Relaxed crystal structures

KAlF4 (P4/mbm), relaxed in r2SCAN:
{"group": "P4/mbm", "cell": {"a": 5.024, "c": 6.171}, "sites": [["Al", "2a", 0, 0, 0], ["K", "2c", 0, 0.5, 0.5], ["F", "4e", 0, 0, 0.2866], ["F", "4g", 0.3056, 0.8056, 0]]}

KSb2F7 (C2/m), relaxed in r2SCAN:
{"group": "C2/m", "cell": {"a": 7.781, "b": 6.262, "c": 7.158, "beta": 108.23}, "sites": [["K", "2b", 0, 0.5, 0], ["Sb", "4i", 0.1562, 0, 0.3189], ["F", "2a", 0, 0, 0], ["F", "8j", 0.2862, 0.215, 0.2217], ["F", "4i", 0.3598, 0, 0.5688]]}

KSc2F7 (Cmmm), relaxed in r2SCAN:
{"group": "Cmmm", "cell": {"a": 5.558, "b": 5.889, "c": 7.815}, "sites": [["K", "2a", 0, 0, 0], ["Sc", "4l", 0, 0.5, 0.2854], ["F", "2b", 0.5, 0, 0], ["F", "4h", 0.2881, 0, 0.5], ["F", "8m", 0.25, 0.25, 0.2247]]}

KIn2F7 (Cmmm), relaxed in r2SCAN:
{"group": "Cmmm", "cell": {"a": 5.686, "b": 6.01, "c": 7.949}, "sites": [["K", "2a", 0, 0, 0], ["In", "4l", 0, 0.5, 0.2834], ["F", "2b", 0.5, 0, 0], ["F", "4h", 0.2834, 0, 0.5], ["F", "8m", 0.25, 0.25, 0.2179]]}

K3AsF6 (C2/m), relaxed in r2SCAN:
{"group": "C2/m", "cell": {"a": 7.431, "b": 7.478, "c": 14.221, "beta": 105.85}, "sites": [["K", "2a", 0, 0, 0], ["K", "2b", 0, 0.5, 0], ["K", "8j", 0.3542, 0.2481, 0.1973], ["As", "4i", 0.1834, 0, 0.3931], ["F", "4e", 0.25, 0.25, 0], ["F", "4i", 0.1083, 0, 0.2106], ["F", "4i", 0.5993, 0, 0.185], ["F", "8j", 0.3313, 0.1719, 0.3779], ["F", "4i", 0.2755, 0, 0.5195]]}

K2(AsF6)F (C2/m), relaxed in r2SCAN:
{"group": "C2/m", "cell": {"a": 7.409, "b": 7.462, "c": 11.888, "beta": 106.27}, "sites": [["K", "4e", 0.25, 0.25, 0], ["K", "4i", 0.1311, 0, 0.3288], ["As", "4i", 0.6132, 0, 0.3114], ["F", "2a", 0, 0, 0], ["F", "2b", 0, 0.5, 0], ["F", "8j", 0.6973, 0.166, 0.237], ["F", "4i", 0.3948, 0, 0.2095], ["F", "4i", 0.8285, 0, 0.42], ["F", "8j", 0.5335, 0.165, 0.39]]}

KSc2F7 (I4/mmm), relaxed in r2SCAN:
{"group": "I4/mmm", "cell": {"a": 4.049, "c": 15.741}, "sites": [["K", "2b", 0, 0, 0.5], ["Sc", "4e", 0, 0, 0.1415], ["F", "2a", 0, 0, 0], ["F", "8g", 0, 0.5, 0.1159], ["F", "4e", 0, 0, 0.2597]]}

K3Co4F13 (I4/mmm), relaxed in r2SCAN:
{"group": "I4/mmm", "cell": {"a": 3.979, "c": 31.964}, "sites": [["K", "2b", 0, 0, 0.5], ["K", "4e", 0, 0, 0.3717], ["Co", "4e", 0, 0, 0.0646], ["Co", "4e", 0, 0, 0.1925], ["F", "2a", 0, 0, 0], ["F", "8g", 0, 0.5, 0.0638], ["F", "4e", 0, 0, 0.1288], ["F", "8g", 0, 0.5, 0.1834], ["F", "4e", 0, 0, 0.2463]]}

K3Mn4F13 (I4/mmm), relaxed in r2SCAN:
{"group": "I4/mmm", "cell": {"a": 4.099, "c": 31.681}, "sites": [["K", "2b", 0, 0, 0.5], ["K", "4e", 0, 0, 0.3674], ["Mn", "4e", 0, 0, 0.0663], ["Mn", "4e", 0, 0, 0.1944], ["F", "2a", 0, 0, 0], ["F", "8g", 0, 0.5, 0.0652], ["F", "4e", 0, 0, 0.1325], ["F", "8g", 0, 0.5, 0.1856], ["F", "4e", 0, 0, 0.2487]]}

KIn2F7 (Cmmm), relaxed in PBEsol:
{"group": "Cmmm", "cell": {"a": 5.699, "b": 6.029, "c": 7.944}, "sites": [["K", "2a", 0, 0, 0], ["In", "4l", 0, 0.5, 0.2834], ["F", "2b", 0.5, 0, 0], ["F", "4h", 0.2832, 0, 0.5], ["F", "8m", 0.25, 0.25, 0.2169]]}
